Relaxed structures from a DFT study of the etch step (*N)2(*NH)ZrF + HF(g) → (*N)2ZrF2···*NH2 (HF adding across the Zr-N back bond (to *NH); Zr in place of the reacting Si atom; the site also has a dative bond to *NH) on β-Si3N4(0001) with 6.0 NH2 and 6.0 NH per nm²

They can include metastable forms, forms that only their symmetry keeps from distorting, and reference structures, such as a clean host or a free molecule. Many lattices were held, and may come from another functional. Learned potentials proposed many of the starting structures, and made any amorphous part.

A slab (2 F, 44 H, 68 N, 44 Si and 1 Zr atoms), relaxed in r2SCAN+rVV10 with the first 60 atoms held:
159
Lattice="13.1581 0 0 -6.5791 11.3953 0 0 0 25" pbc="T T F"
H 10.907 0.976 6
H 6.859 1.361 6
H 1.971 1.461 6
H 4.328 4.775 6
H 0.28 5.159 6
H 8.55 5.26 6
H -2.251 8.573 6
H 6.859 8.958 6
H 1.971 9.058 6
H 4.546 1.866 6.36
H -0.657 2.727 6.36
H 9.269 3.005 6.359
H -2.033 5.664 6.36
H 5.922 6.525 6.36
H 2.689 6.803 6.359
H 4.546 9.463 6.36
H -0.657 10.323 6.36
H -3.89 10.602 6.359
N 8.772 0 7.197
Si 10.487 0.212 7.197
Si 7.731 1.379 7.197
Si 1.52 2.207 7.197
N -0.203 2.392 7.197
N 4.609 2.426 7.197
N 8.752 2.779 7.197
N 2.193 3.798 7.197
Si 3.908 4.011 7.197
Si 1.152 5.177 7.197
Si 8.099 6.006 7.197
N -1.97 6.225 7.197
N 6.376 6.191 7.197
N 2.173 6.577 7.197
N -4.386 7.597 7.197
Si -2.672 7.809 7.197
Si 7.731 8.975 7.197
Si 1.52 9.804 7.197
N -0.203 9.989 7.197
N 4.609 10.023 7.197
N -4.406 10.375 7.197
N 4.386 0 8.649
N 10.985 1.02 8.649
N 1.97 1.372 8.649
N 6.783 1.406 8.649
Si 5.059 1.591 8.649
Si -1.152 2.42 8.649
Si 9.251 3.586 8.649
N -2.193 3.799 8.649
N 4.406 4.818 8.649
N 0.203 5.205 8.649
N 8.549 5.171 8.649
Si -1.52 5.389 8.649
Si 5.427 6.218 8.649
Si 2.672 7.384 8.649
N 4.386 7.597 8.649
N -2.173 8.617 8.649
N 1.97 8.969 8.649
N 6.782 9.003 8.649
Si 5.059 9.188 8.649
Si -1.152 10.017 8.649
Si -3.908 11.183 8.649
N 8.768 0.019 10.14
Si 10.492 0.214 10.106
Si 7.726 1.408 10.113
Si 1.508 2.205 10.098
N -0.221 2.397 10.109
N 4.608 2.411 10.099
N 8.756 2.805 10.106
N 2.196 3.801 10.145
Si 3.913 4.003 10.109
Si 1.16 5.189 10.113
Si 8.086 5.998 10.104
N -1.949 6.215 10.097
N 6.361 6.189 10.093
N 2.183 6.595 10.1
N 8.771 7.58 10.129
Si -2.668 7.792 10.096
Si 7.736 8.96 10.093
Si 1.516 9.816 10.097
N -0.206 9.981 10.086
N 4.612 10.018 10.092
N -4.359 10.312 10.056
N 1.999 1.283 11.423
Si 5.035 1.559 11.547
N -2.171 8.602 11.546
Si -1.142 9.981 11.541
Si -3.878 11.144 11.476
N 10.989 1.014 11.572
N 6.765 1.44 11.572
Si -1.14 2.419 11.595
Si 9.26 3.625 11.561
N 4.432 4.791 11.574
N 0.234 5.222 11.581
N 8.547 5.199 11.567
Si -1.488 5.397 11.564
Si 5.424 6.213 11.557
Si 2.671 7.419 11.553
N 4.393 7.604 11.639
N 1.959 8.993 11.554
N 6.803 9.058 11.557
Si 5.078 9.194 11.552
N -2.172 11.353 11.611
N -2.179 3.813 11.654
N 4.348 2.35 12.941
N 8.737 2.75 12.925
N -2.016 6.274 12.936
N 6.442 6.262 12.924
N -0.158 10.002 12.936
N 4.538 10.047 12.935
Si 10.442 0.218 13.003
Si 7.714 1.396 13.025
N -0.191 2.381 13.029
Si 8.134 6.061 13.021
N 2.169 6.585 12.952
Si -2.672 7.846 13.019
Si 7.726 9.034 13.028
Si 1.533 9.81 13.022
N -4.433 10.46 12.969
Si 3.923 4.048 13.06
Si 1.159 5.201 13.06
N 8.742 0.015 13.176
N -4.38 7.67 13.163
N 2.246 3.911 13.316
Zr 1.8 1.901 13.365
H -0.462 3.172 13.628
H -2.424 5.641 13.625
H 2.927 6.552 13.633
H 6.093 6.929 13.613
H 4.122 9.404 13.609
H -3.669 10.369 13.645
H -0.558 10.616 13.642
H 4.775 1.943 13.775
H 9.281 2.924 13.765
H 11.908 1.398 14.349
N 6.707 1.434 14.442
N 0.126 5.134 14.44
N 8.697 5.294 14.45
N -2.241 8.753 14.422
N 6.726 8.941 14.429
N 2.101 9.01 14.443
N 10.982 0.983 14.509
N 4.564 4.811 14.45
H 5.535 5.083 14.509
H -0.565 5.859 14.571
H 1.79 8.062 14.603
H -1.263 8.894 14.628
H 6.061 9.691 14.557
H 6.454 2.377 14.724
H 8.501 4.348 14.741
H 11.086 0.259 15.217
H 7.18 1.021 15.239
F 2.137 1.201 15.175
H 10.148 1.916 15.187
H 4.161 4.549 15.338
H 0.588 4.889 15.305
H 8.837 5.892 15.251
H -2.763 8.523 15.257
H 7.239 8.769 15.285
H 2.048 9.566 15.288
F 9.512 2.582 15.682

A slab (2 F, 44 H, 68 N, 44 Si and 1 Zr atoms), relaxed in r2SCAN+rVV10 with the first 60 atoms held:
159
Lattice="13.1581 0 0 -6.5791 11.3953 0 0 0 25" pbc="T T F"
H 10.907 0.976 6
H 6.859 1.361 6
H 1.971 1.461 6
H 4.328 4.775 6
H 0.28 5.159 6
H 8.55 5.26 6
H -2.251 8.573 6
H 6.859 8.958 6
H 1.971 9.058 6
H 4.546 1.866 6.36
H -0.657 2.727 6.36
H 9.269 3.005 6.359
H -2.033 5.664 6.36
H 5.922 6.525 6.36
H 2.689 6.803 6.359
H 4.546 9.463 6.36
H -0.657 10.323 6.36
H -3.89 10.602 6.359
N 8.772 0 7.197
Si 10.487 0.212 7.197
Si 7.731 1.379 7.197
Si 1.52 2.207 7.197
N -0.203 2.392 7.197
N 4.609 2.426 7.197
N 8.752 2.779 7.197
N 2.193 3.798 7.197
Si 3.908 4.011 7.197
Si 1.152 5.177 7.197
Si 8.099 6.006 7.197
N -1.97 6.225 7.197
N 6.376 6.191 7.197
N 2.173 6.577 7.197
N -4.386 7.597 7.197
Si -2.672 7.809 7.197
Si 7.731 8.975 7.197
Si 1.52 9.804 7.197
N -0.203 9.989 7.197
N 4.609 10.023 7.197
N -4.406 10.375 7.197
N 4.386 0 8.649
N 10.985 1.02 8.649
N 1.97 1.372 8.649
N 6.783 1.406 8.649
Si 5.059 1.591 8.649
Si -1.152 2.42 8.649
Si 9.251 3.586 8.649
N -2.193 3.799 8.649
N 4.406 4.818 8.649
N 0.203 5.205 8.649
N 8.549 5.171 8.649
Si -1.52 5.389 8.649
Si 5.427 6.218 8.649
Si 2.672 7.384 8.649
N 4.386 7.597 8.649
N -2.173 8.617 8.649
N 1.97 8.969 8.649
N 6.782 9.003 8.649
Si 5.059 9.188 8.649
Si -1.152 10.017 8.649
Si -3.908 11.183 8.649
N 8.762 0.017 10.133
Si 10.488 0.213 10.108
Si 7.727 1.408 10.111
Si 1.511 2.207 10.099
N -0.219 2.397 10.109
N 4.611 2.413 10.1
N 8.753 2.808 10.104
N 2.196 3.805 10.148
Si 3.915 4.004 10.111
Si 1.16 5.19 10.111
Si 8.085 5.997 10.102
N -1.948 6.211 10.1
N 6.361 6.188 10.093
N 2.181 6.596 10.099
N 8.773 7.579 10.13
Si -2.666 7.792 10.098
Si 7.739 8.961 10.093
Si 1.515 9.817 10.094
N -0.208 9.979 10.087
N 4.614 10.02 10.09
N -4.357 10.317 10.059
N 2.018 1.299 11.426
Si 2.681 7.428 11.545
N 1.962 8.993 11.549
Si -1.139 9.979 11.545
Si -3.873 11.152 11.479
N 10.969 1.013 11.564
N 6.771 1.453 11.575
Si 5.04 1.564 11.551
Si -1.147 2.398 11.59
Si 9.257 3.618 11.564
N 4.429 4.796 11.577
N 0.23 5.224 11.588
N 8.54 5.193 11.566
Si -1.497 5.387 11.566
Si 5.422 6.218 11.556
N 4.4 7.613 11.632
N -2.167 8.597 11.551
N 6.809 9.053 11.555
Si 5.085 9.206 11.551
N -2.165 11.355 11.619
N -2.181 3.803 11.658
N 4.366 2.364 12.939
N 8.75 2.753 12.95
N -2.022 6.26 12.945
N 6.438 6.273 12.925
N 2.198 6.582 12.942
N -0.148 9.995 12.936
N 4.57 10.069 12.929
Si 10.47 0.237 13.038
Si 7.727 1.388 13.019
N -0.19 2.328 13.007
Si 1.188 5.202 13.034
Si 8.13 6.068 13.011
Si -2.674 7.843 13.023
Si 7.724 9.041 13.03
Si 1.549 9.815 13.018
N -4.438 10.467 12.967
Si 3.922 4.048 13.064
N 8.752 0.015 13.167
N -4.382 7.67 13.168
N 2.242 3.911 13.332
Zr 1.777 1.889 13.375
H 9.519 2.682 13.62
H -2.465 5.633 13.623
H 2.97 6.538 13.606
H 6.095 6.956 13.602
H 4.214 9.435 13.644
H -0.546 10.614 13.638
H -3.686 10.396 13.658
H 4.746 1.935 13.783
H -0.675 2.794 13.776
N 6.722 1.414 14.441
N 8.697 5.248 14.415
H -0.497 6.11 14.367
N -2.234 8.74 14.426
N 2.116 9.013 14.434
N 6.732 8.953 14.438
N 10.811 1.068 14.491
H 8.477 4.271 14.54
N 4.555 4.828 14.452
H 5.524 5.106 14.502
N 0.194 5.369 14.494
H 1.822 8.065 14.611
H -1.258 8.912 14.619
H 6.106 9.731 14.601
H 11.694 1.424 14.815
H 6.433 2.334 14.758
F 2.311 1.184 15.133
H -0.507 4.266 15.1
H 7.116 0.918 15.231
H 10.144 0.979 15.242
H 4.164 4.551 15.342
H 0.813 5.627 15.26
H 8.699 5.759 15.286
H -2.748 8.512 15.267
H 7.253 8.742 15.28
H 2.155 9.571 15.276
F -0.988 3.478 15.563
